Crystal record: Cr6SnP (Pm-3)

This crystal was derived from Cr6AlP (Pm-3; itself a constructed crystal) by replacing Al by Sn. Relaxed with r2SCAN (VASP) in place of r2SCAN (our DFT code), this cell has a mean distance to the nearest neighbour of 2.08 Å in place of 2.14 Å, so its geometry is uncertain.

Our DFT code relaxed the cell in r2SCAN, with our DFT code's soft PAW datasets, plane waves to 500 eV, Gaussian smearing of 0.1 eV. A copy was also relaxed with the hybrid HSE06 (our DFT code) and PBEsol (our DFT code).

Computing times, on virtual CPUs of a shared AMD EPYC server
Method | k-points | One run
r2SCAN (our DFT code) | 9×9×9 | 30 s on 1 CPU
r2SCAN (VASP) | 9×9×9 | not given
PBEsol (our DFT code) | 9×9×9 | 20 s on 1 CPU
MS1 (VASP) | 9×9×9 | not given
r2SCAN+rVV10 (VASP) | 9×9×9 | not given
HSEsol (our DFT code) | 7×7×7 | 30 s on 4 CPUs
HSE06 (our DFT code) | 7×7×7 | 21 s on 6 CPUs
RPA@r2SCAN (VASP) | n/a | not given
PBEsol+DMFT (w2dynamics) | 12×12×12 | not given
One run is the wall time to compute the 8-atom cell from scratch, at fixed geometry with those k-points, plus any analysis of its bands, orbitals and charges, which differs between methods. The RPA's time for a cell covers about twenty starts of its program, on the primitive cell and several k-meshes, which count as one run. DMFT's k-points and times are for primitive cells, which can have fewer atoms, and one run covers its bands and all the iterations of its loop.

The properties listed below are for a state with no moment on Cr. The formation energy's elemental references include orthorhombic P. HSE06 tends to make a metal's bands too wide and its moments too large, so a GGA is often nearer to measurement. The density of states is a broadened average over interpolated bands, and can be 20% or more from the value at the Fermi level itself.

The crystal is cubic (Pm-3). Its primitive cell in POSCAR format:
Cr6SnP
1.0
4.6216 0 0
0 4.6216 0
0 0 4.6216
Sn P Cr
1 1 6
Direct
0 0 0
0.5 0.5 0.5
0.2847 0 0.5
0.7153 0 0.5
0.5 0.2847 0
0.5 0.7153 0
0 0.5 0.2847
0 0.5 0.7153

At 0 K, PBEsol finds no imaginary vibration at the zone centre, though HSE06 finds it unstable against strain. In r2SCAN it is unstable against its elements. The RPA's numerical error is about 5 meV per atom in a crystal with a clear gap and 15 in one without, or at times three times that, so it doesn't resolve smaller differences. Its formation energies count from magnetic elements whose own energies can be 0.1 to 0.2 eV per atom off. In RPA@r2SCAN (VASP), at the r2SCAN geometry, this crystal's formation energy from the elements is 0.000 eV/atom.

Property | r2SCAN | HSE06 | PBEsol
Formation energy (eV/atom) | 0.205 | 0.795 | −0.063
Volume per atom (Å³) | 12.34 | 12.27 | 12.15
Bulk modulus (GPa) | 198 | n/a | 186
Density of states at E_F (states/eV per atom) | 0.83 | 0.54 | 0.89
Shear modulus (GPa) | 100 | n/a | 103

It has no band gap in r2SCAN, and the states at the Fermi level are mainly Cr d. It has none in HSEsol or HSE06 either. In VASP, r2SCAN gives a density of states at E_F of 0.74 states/eV per atom and a shear modulus of 88 GPa. The machine-learned potential SevenNet-l3i5 disagrees on the bulk modulus, giving 268 GPa. Dynamical mean-field theory (PBEsol+DMFT in w2dynamics; U = 4.5 eV and J = 0.7 eV on Cr d; a static U of 2 eV on P p) describes the paramagnet at 600 K. Such results depend on U and J, and some true Mott insulators stay metals. The paramagnet is a Fermi liquid. It has a mass enhancement of 1.3 and no large unscreened d moment.